Relaxed point defects in Ho3ONSe2 (C2/m)

Each is one defect in a periodic cell, named by the atoms that it adds and removes. Nearby atoms may have rearranged, and its site needn't be the most stable one. Unless it was free, the lattice is the bulk crystal's, which may come from another functional.

One interstitial Mn atom (Ho24MnN8O8Se16, charge +2, atomic moments summing to 4.6 μB), relaxed in HSE06:
57
Lattice="-7.7005 5.7979 0.0339 -1.3624 3.8653 9.556 7.7005 9.6631 -0.0339" pbc="T T T"
Ho -1.697 1.944 0.521
Ho -1.694 5.819 0.536
Ho -1.707 9.669 0.525
Ho -1.724 13.487 0.523
O 0.477 1.935 1.251
O 0.393 5.794 1.272
O 0.395 9.664 1.307
O 0.364 13.556 1.263
Se -4.504 5.804 1.385
Se 3.128 7.718 1.385
Se -4.513 9.662 1.392
Se 3.079 11.612 1.398
N -1.683 7.71 1.78
N -1.702 11.618 1.775
N -1.638 3.63 2.136
N 6.042 9.94 2.113
Ho 0.594 3.946 2.381
Ho 0.41 7.745 2.437
Ho 0.392 11.587 2.435
Ho 0.558 15.397 2.367
Ho -3.358 7.746 3.078
Ho 4.103 9.623 3.113
Ho -3.395 11.595 3.108
Ho -3.575 3.919 3.15
Mn 6.417 11.611 3.384
Se 1.407 5.796 4.452
Se -6.583 7.723 4.523
Se 1.313 9.671 4.486
Se 1.356 13.544 4.47
Se -2.828 5.815 5.085
Se -2.776 9.654 5.064
Se -2.769 13.534 5.073
Se 4.703 11.606 5.151
Ho 2.061 7.737 6.429
Ho -5.652 9.672 6.48
Ho 1.985 11.601 6.46
Ho 2.055 15.444 6.468
Ho -1.761 3.889 7.11
Ho -1.762 7.742 7.077
Ho -1.787 11.6 7.096
Ho -1.763 15.429 7.104
N 0.341 7.744 7.706
N 0.307 11.603 7.748
N 0.341 15.447 7.728
N -7.36 9.657 7.756
Se 3.222 9.681 8.1
Se -4.471 11.59 8.138
O -1.757 5.802 8.225
Se -4.465 7.732 8.164
O -1.783 9.663 8.246
O -1.772 13.534 8.243
Se 3.235 13.526 8.157
O -1.778 17.378 8.233
Ho 0.369 5.814 8.955
Ho 0.349 9.668 8.958
Ho 0.339 13.532 9.007
Ho 0.342 17.377 8.962

One interstitial Mn atom (Ho24MnN8O8Se16, charge +1, atomic moments summing to 3.7 μB), relaxed in HSE06:
57
Lattice="-7.7005 5.7979 0.0339 -1.3624 3.8653 9.556 7.7005 9.6631 -0.0339" pbc="T T T"
Ho -1.685 1.937 0.5
Ho -1.694 9.667 0.542
Ho -1.672 5.766 0.576
Ho -1.695 13.541 0.574
O 0.486 1.933 1.245
O 0.422 5.802 1.285
O 0.408 9.662 1.309
O 0.402 13.535 1.278
Se -4.501 5.793 1.393
Se 3.138 7.727 1.397
Se -4.509 9.661 1.411
Se 3.103 11.601 1.395
N -1.672 7.705 1.796
N -1.687 11.62 1.797
N -1.635 3.704 2.003
N 6.054 9.845 1.981
Ho 0.562 3.904 2.401
Ho 0.426 7.736 2.441
Ho 0.413 11.59 2.438
Ho 0.552 15.421 2.388
Ho -3.494 3.883 3.148
Ho -3.357 7.728 3.081
Ho 4.192 9.646 3.114
Ho -3.385 11.605 3.113
Mn 6.421 11.589 3.361
Se 1.421 5.799 4.459
Se -6.557 7.724 4.517
Se 1.332 9.662 4.489
Se 1.373 13.531 4.471
Se -2.791 5.808 5.082
Se -2.763 9.656 5.068
Se -2.742 13.529 5.087
Se 4.724 11.595 5.153
Ho 2.076 7.732 6.437
Ho 2.049 15.444 6.45
Ho -5.646 9.663 6.468
Ho 2.005 11.597 6.456
Ho -1.75 3.875 7.103
Ho -1.742 7.736 7.08
Ho -1.776 11.59 7.114
Ho -1.764 15.44 7.118
N 0.359 7.739 7.716
N 0.345 15.447 7.73
N -7.347 9.651 7.754
N 0.321 11.597 7.752
Se -4.459 7.726 8.141
Se 3.23 9.68 8.115
Se -4.461 11.581 8.141
Se 3.239 13.527 8.138
O -1.74 5.795 8.212
O -1.768 9.645 8.255
O -1.763 13.528 8.252
O -1.767 17.39 8.25
Ho 0.383 5.802 8.958
Ho 0.361 9.664 8.976
Ho 0.351 13.529 9.008
Ho 0.356 17.377 8.972

One interstitial Mn atom (Ho24MnN8O8Se16, atomic moments summing to 3.1 μB), relaxed in HSE06:
57
Lattice="-7.7005 5.7979 0.0339 -1.3624 3.8653 9.556 7.7005 9.6631 -0.0339" pbc="T T T"
Ho -1.687 1.937 0.47
Ho -1.692 9.667 0.54
Ho -1.673 5.754 0.565
Ho -1.694 13.556 0.563
O 0.487 1.935 1.227
O 0.421 5.797 1.278
O 0.411 9.662 1.3
O 0.397 13.539 1.271
Se -4.505 5.797 1.401
Se 3.136 7.726 1.395
Se -4.508 9.657 1.415
Se 3.095 11.603 1.397
N -1.666 7.707 1.806
N -1.687 11.62 1.802
N -1.637 3.694 2.023
N 6.049 9.842 1.98
Ho 0.553 3.89 2.407
Ho 0.43 7.734 2.442
Ho 0.409 11.595 2.443
Ho 0.536 15.434 2.397
Ho -3.354 7.724 3.076
Ho 4.193 9.652 3.111
Ho -3.387 11.603 3.107
Ho -3.498 3.882 3.152
Mn 6.397 11.601 3.345
Se 1.411 5.793 4.461
Se -6.627 7.721 4.536
Se 1.315 9.664 4.494
Se 1.343 13.537 4.469
Se -2.796 5.811 5.085
Se -2.773 9.651 5.067
Se -2.746 13.528 5.084
Se 4.721 11.592 5.152
Ho 2.087 7.728 6.439
Ho -5.637 9.623 6.466
Ho 2.017 11.622 6.457
Ho 2.063 15.464 6.457
Ho -1.743 3.865 7.101
Ho -1.741 7.738 7.087
Ho -1.771 11.593 7.112
Ho -1.753 15.443 7.114
N 0.362 7.738 7.714
N 0.345 15.453 7.74
N -7.345 9.642 7.758
N 0.324 11.599 7.755
Se 3.24 9.679 8.116
Se -4.448 11.575 8.147
Se 3.256 13.527 8.145
O -1.729 5.791 8.198
Se -4.429 7.732 8.173
O -1.758 13.531 8.249
O -1.761 17.381 8.245
O -1.757 9.654 8.252
Ho 0.39 5.796 8.95
Ho 0.37 9.663 8.972
Ho 0.361 13.535 9.001
Ho 0.362 17.379 8.977

One interstitial Mn atom (Ho24MnN8O8Se16, charge -1, atomic moments summing to 3.8 μB), relaxed in HSE06:
57
Lattice="-7.7005 5.7979 0.0339 -1.3624 3.8653 9.556 7.7005 9.6631 -0.0339" pbc="T T T"
Ho -1.74 1.972 0.473
Ho -1.722 5.802 0.548
Ho -1.739 13.507 0.508
Ho -1.733 9.643 0.584
O 0.384 2.042 1.224
O 0.389 5.803 1.305
O 0.384 9.649 1.346
O 0.381 13.457 1.276
Se -4.547 5.803 1.404
Se 3.086 7.708 1.412
Se 3.092 11.617 1.425
Se -4.607 9.654 1.466
N 5.991 9.682 1.624
N -1.725 3.885 1.821
N -1.715 7.721 1.841
N -1.728 11.583 1.835
Ho 0.426 15.483 2.169
Ho 0.363 3.873 2.447
Ho 0.385 7.721 2.472
Ho 0.365 11.591 2.454
Ho 4.318 9.681 2.975
Ho -3.416 3.864 3.1
Ho -3.427 7.709 3.108
Ho -3.423 11.604 3.12
Se 1.383 5.797 4.483
Se -6.47 7.639 4.545
Se 1.388 9.671 4.478
Se 1.238 13.599 4.521
Mn -0.701 15.452 4.712
Se 5.044 11.548 5.017
Se -2.761 5.791 5.073
Se -2.755 9.657 5.066
Se -2.642 13.585 5.057
Ho 2.059 7.746 6.443
Ho -5.668 9.638 6.461
Ho 2.034 11.609 6.452
Ho 2.007 15.44 6.544
Ho -1.754 3.864 7.11
Ho -1.76 7.74 7.076
Ho -1.745 11.585 7.112
Ho -1.78 15.434 7.327
N 0.342 7.739 7.705
N -7.358 9.67 7.75
N 0.347 11.573 7.742
N 0.336 15.437 7.902
Se -4.458 7.752 8.142
Se 3.189 9.657 8.14
Se -4.47 11.592 8.12
Se 3.232 13.504 8.105
O -1.763 5.818 8.202
O -1.762 9.653 8.248
O -1.762 13.431 8.32
O -1.758 17.438 8.266
Ho 0.355 5.815 8.96
Ho 0.348 9.653 9.001
Ho 0.363 17.409 9.036
Ho 0.363 13.489 9.073

One interstitial Mn atom (Ho24MnN8O8Se16, charge -2, atomic moments summing to 3.1 μB), relaxed in HSE06:
57
Lattice="-7.7005 5.7979 0.0339 -1.3624 3.8653 9.556 7.7005 9.6631 -0.0339" pbc="T T T"
Ho -1.744 1.97 0.472
Ho -1.727 5.802 0.549
Ho -1.744 13.507 0.507
Ho -1.733 9.644 0.586
O 0.383 2.037 1.223
O 0.383 5.802 1.298
O 0.382 9.645 1.343
O 0.379 13.465 1.276
Se -4.563 5.804 1.411
Se 3.078 7.708 1.403
Se 3.089 11.611 1.417
Se -4.614 9.66 1.459
N 5.991 9.681 1.61
N -1.726 3.884 1.82
N -1.715 7.721 1.849
N -1.725 11.582 1.837
Ho 0.409 15.483 2.195
Ho 0.364 3.872 2.445
Ho 0.371 11.592 2.448
Ho 0.39 7.719 2.474
Ho 4.331 9.672 2.989
Ho -3.419 3.85 3.106
Ho -3.432 7.713 3.114
Ho -3.421 11.62 3.129
Se 1.377 5.798 4.469
Se -6.488 7.659 4.533
Se 1.389 9.668 4.469
Se 1.243 13.58 4.499
Mn -0.689 15.46 4.774
Se 5.076 11.539 5.014
Se -2.59 13.597 5.049
Se -2.764 5.788 5.081
Se -2.753 9.659 5.077
Ho 2.053 7.74 6.436
Ho 2.04 11.609 6.442
Ho -5.658 9.637 6.453
Ho 1.99 15.446 6.524
Ho -1.75 3.865 7.1
Ho -1.769 7.738 7.075
Ho -1.744 11.585 7.104
Ho -1.788 15.434 7.353
N 0.336 7.736 7.7
N -7.354 9.673 7.745
N 0.347 11.573 7.728
N 0.331 15.439 7.905
Se -4.457 7.749 8.143
Se 3.183 9.653 8.135
Se -4.465 11.595 8.125
Se 3.234 13.51 8.096
O -1.761 5.812 8.206
O -1.763 9.655 8.251
O -1.762 13.42 8.326
O -1.759 17.453 8.272
Ho 0.355 5.813 8.962
Ho 0.347 9.655 9
Ho 0.364 17.411 9.041
Ho 0.365 13.487 9.076

One interstitial Mn atom (Ho24MnN8O8Se16, charge -3), relaxed in HSE06:
57
Lattice="-7.7005 5.7979 0.0339 -1.3624 3.8653 9.556 7.7005 9.6631 -0.0339" pbc="T T T"
Ho -1.685 1.924 0.511
Ho -1.72 9.652 0.522
Ho -1.696 5.691 0.571
Ho -1.708 13.61 0.578
O 0.541 1.921 1.126
O 0.4 5.779 1.257
O 0.37 9.644 1.271
Se 3.004 11.587 1.304
O 0.365 13.556 1.285
Se -4.546 5.758 1.405
Se 3.118 7.756 1.365
Se -4.541 9.651 1.433
N -1.688 7.682 1.795
N -1.713 11.621 1.786
N -1.646 3.691 1.921
N 6.039 9.828 1.877
Ho 0.417 7.705 2.405
Ho 0.393 11.61 2.413
Ho 0.477 3.787 2.453
Ho 0.457 15.522 2.456
Ho -3.392 7.673 3.044
Ho -3.485 3.717 3.145
Ho 4.22 9.797 3.114
Ho -3.418 11.642 3.084
Mn 6.208 11.607 3.351
Se 1.389 5.808 4.42
Se 1.339 13.498 4.44
Se 1.253 9.658 4.463
Se -6.857 7.724 4.566
Se -2.829 5.809 5.05
Se -2.834 9.636 5.032
Se -2.764 13.526 5.074
Se 4.717 11.564 5.22
Ho 2.08 7.715 6.392
Ho -5.698 9.581 6.396
Ho 2.019 11.611 6.431
Ho 1.975 15.489 6.374
Ho -1.777 3.848 7.04
Ho -1.772 7.704 7.051
Ho -1.807 11.58 7.098
Ho -1.795 15.466 7.07
N 0.343 7.737 7.669
N -7.384 9.621 7.721
N 0.29 11.575 7.727
N 0.291 15.459 7.711
O -1.74 5.79 8.147
Se -4.465 7.705 8.149
Se 3.205 9.652 8.134
Se -4.464 11.56 8.103
Se 3.218 13.559 8.088
O -1.787 9.61 8.229
O -1.789 13.522 8.226
O -1.793 17.39 8.264
Ho 0.386 5.773 8.887
Ho 0.334 9.646 8.958
Ho 0.331 13.538 8.964
Ho 0.319 17.383 8.98

One interstitial Mn atom (Ho24MnN8O8Se16, charge +7, atomic moments summing to 3.4 μB), relaxed in HSE06:
57
Lattice="-7.7005 5.7979 0.0339 -1.3624 3.8653 9.556 7.7005 9.6631 -0.0339" pbc="T T T"
Ho -1.678 5.99 0.374
Ho -1.727 13.306 0.354
Ho -1.681 1.932 0.469
Ho -1.632 9.669 0.474
O 0.46 1.894 1.25
O 0.333 5.702 1.258
Se -4.512 9.632 1.316
O 0.448 9.664 1.325
O 0.279 13.635 1.272
Se -4.462 5.797 1.414
Se 3.17 7.724 1.369
Se 3.11 11.661 1.434
N -1.644 7.742 1.727
N -1.689 11.564 1.729
Ho 0.679 3.921 2.396
Ho 0.425 7.734 2.428
Ho 0.377 11.59 2.432
Ho 0.615 15.406 2.404
N -1.632 3.324 2.531
N 6.027 10.236 2.5
Ho -3.287 7.75 3.03
Ho -3.372 11.591 3.063
Ho 3.898 9.631 3.201
Ho -3.733 3.942 3.298
Mn 6.344 11.61 3.448
Se 1.472 5.74 4.441
Se 1.256 9.675 4.538
Se 1.39 13.558 4.527
Se -6.975 7.71 4.672
Se -2.716 13.546 4.989
Se -2.772 5.869 5.086
Se -2.848 9.653 5.08
Se 4.778 11.601 5.127
Ho 2.256 7.715 6.297
Ho -5.635 9.659 6.505
Ho 2.038 11.605 6.499
Ho 2.153 15.433 6.536
Ho -1.669 11.654 7.033
Ho -1.603 15.397 7.043
Ho -1.686 3.885 7.095
Ho -1.753 7.756 7.103
N 0.467 7.743 7.694
N -7.305 9.65 7.809
N 0.395 11.623 7.772
N 0.461 15.446 7.777
Se 3.295 9.62 8.017
Se -4.413 11.609 8.075
O -1.701 5.834 8.232
O -1.687 9.708 8.175
O -1.68 13.536 8.207
Se 3.357 13.516 8.233
O -1.706 17.325 8.163
Se -4.352 7.755 8.255
Ho 0.392 9.736 8.978
Ho -7.299 11.546 9.021
Ho 0.401 13.543 9.047
Ho 0.354 17.364 9

One interstitial Mn atom (Ho24MnN8O8Se16, charge +6, atomic moments summing to 2.7 μB), relaxed in HSE06:
57
Lattice="-7.7005 5.7979 0.0339 -1.3624 3.8653 9.556 7.7005 9.6631 -0.0339" pbc="T T T"
Ho -1.748 13.305 0.348
Ho -1.69 1.931 0.447
Ho -1.702 5.987 0.365
Ho -1.657 9.667 0.465
O 0.444 1.892 1.237
O 0.315 5.703 1.246
Se -4.524 9.624 1.334
O 0.429 9.668 1.31
O 0.265 13.633 1.259
Se -4.474 5.795 1.416
Se 3.152 7.71 1.365
Se 3.091 11.645 1.42
N -1.651 7.739 1.714
N -1.708 11.567 1.718
Ho 0.671 3.934 2.395
Ho 0.413 7.735 2.42
Ho 0.353 11.587 2.424
Ho 0.608 15.408 2.386
N -1.649 3.323 2.512
N 6.015 10.23 2.479
Ho -3.274 7.754 3.047
Ho -3.384 11.564 3.072
Ho 3.89 9.616 3.182
Ho -3.754 3.938 3.289
Mn 6.334 11.608 3.425
Se 1.413 5.768 4.44
Se 1.283 9.684 4.511
Se 1.361 13.557 4.513
Se -6.986 7.713 4.653
Se -2.736 13.544 4.986
Se -2.804 5.834 5.084
Se -2.821 9.631 5.063
Se 4.774 11.587 5.11
Ho 2.238 7.718 6.288
Ho -5.615 9.68 6.488
Ho 2.022 11.601 6.492
Ho 2.141 15.425 6.53
Ho -1.704 11.631 7.016
Ho -1.621 15.386 7.034
Ho -1.684 3.879 7.086
Ho -1.77 7.755 7.067
N 0.447 7.745 7.678
N -7.306 9.649 7.792
N 0.37 11.611 7.754
N 0.441 15.437 7.765
Se 3.277 9.63 8.011
Se -4.441 11.625 8.088
O -1.713 5.825 8.217
Se -4.366 7.748 8.241
O -1.707 9.697 8.169
O -1.7 13.526 8.198
Se 3.342 13.513 8.222
O -1.717 17.318 8.154
Ho 0.394 5.75 8.975
Ho 0.375 9.722 8.969
Ho 0.384 13.535 9.035
Ho 0.347 17.367 8.986
